Relaxed structures: GaP0.8125Sb0.1875/Al0.875Ga0.125As0.875P0.125 on GaAs(001)

Each layer is strained to the substrate's lattice, and an alloy is one quasirandom cell.

A superlattice of the two layers (Al21As20Ga27P24Sb4), relaxed in r2SCAN:
96
Lattice="7.9917 0 0 0 7.9917 0 0 0 33.3113" pbc="T T T"
Ga 0 0.036 0.72
Ga 4.005 4.037 0.706
Ga 7.981 3.962 0.702
Ga 3.996 7.954 0.723
P 1.989 0.019 2.039
P 6.003 0.019 2.041
P 1.988 3.978 2.019
P 6.003 3.979 2.036
Ga 1.881 5.991 3.298
Ga 6.11 5.994 3.304
Ga 2.012 2.002 3.405
Ga 5.98 1.999 3.41
P 0.001 2 4.702
P 0.001 5.993 4.71
P 3.995 2 4.794
Sb 3.994 5.993 4.782
Ga 0.001 0.01 6.031
Ga 0 3.987 6.033
Ga 3.995 0.126 6.244
Ga 3.996 3.872 6.246
P 1.921 0.025 7.458
P 6.07 0.025 7.458
P 1.921 3.973 7.458
P 6.07 3.973 7.458
Ga 1.835 1.999 8.793
Ga 6.156 2 8.796
Ga 1.861 5.994 8.768
Ga 6.13 5.993 8.771
P 0.002 2.001 10.247
Sb 3.994 2 10.248
P 0.001 5.994 10.238
Sb 3.994 5.993 10.252
Ga 0.001 0.023 11.58
Ga 0.004 3.976 11.588
Ga 3.995 0.002 11.858
Ga 3.991 3.995 11.865
P 1.918 0.02 13.035
P 6.073 0.02 13.029
P 6.072 3.977 13.034
P 1.919 3.979 13.056
Ga 1.832 6.007 14.322
Ga 6.156 5.996 14.301
Ga 1.946 1.986 14.424
Ga 6.047 1.996 14.404
P 4.007 1.984 15.716
Sb 4.003 5.992 15.725
P 7.982 1.989 15.81
P 7.979 6.004 15.794
Al 7.947 -0.001 17.144
Al 7.986 3.998 17.106
Ga 4.043 0.127 17.194
Al 3.999 3.836 17.179
As 1.989 0.016 18.55
P 6.005 0.019 18.557
As 1.984 3.978 18.554
As 6.007 3.979 18.56
Al 6.018 1.955 19.944
Al 5.945 6.038 19.927
Al 1.974 1.994 19.978
Al 2.05 5.997 19.961
As 4.003 1.992 21.349
P 4.005 6.001 21.336
As 7.985 6.001 21.324
As 7.984 1.99 21.396
Al 4.002 4.042 22.721
Al 3.996 7.947 22.73
Al 7.986 4.015 22.77
Al 0 7.972 22.78
As 2.01 4.004 24.173
As 5.981 4.007 24.172
As 2.01 7.983 24.173
As 5.982 7.981 24.172
Al 2.003 1.99 25.597
Al 5.989 1.997 25.585
Ga 2.001 6.001 25.612
Al 5.994 5.996 25.595
As 4.003 1.994 27.016
As 7.985 1.989 27.022
As 4.008 5.996 27.018
As 7.981 6.001 27.023
Al 3.997 3.998 28.423
Al 7.99 4.003 28.433
Ga 4.036 7.987 28.449
Al 7.949 7.984 28.465
As 2.007 4.013 29.843
As 5.984 4.012 29.844
As 2.006 7.977 29.84
P 5.983 7.977 29.838
Al 2.017 1.996 31.224
Al 5.976 1.953 31.184
Al 2.047 5.998 31.289
Al 5.947 6.039 31.25
As 4.006 1.991 32.638
As 7.982 1.989 32.575
P 4.006 6.005 32.648
As 7.984 6.005 32.642
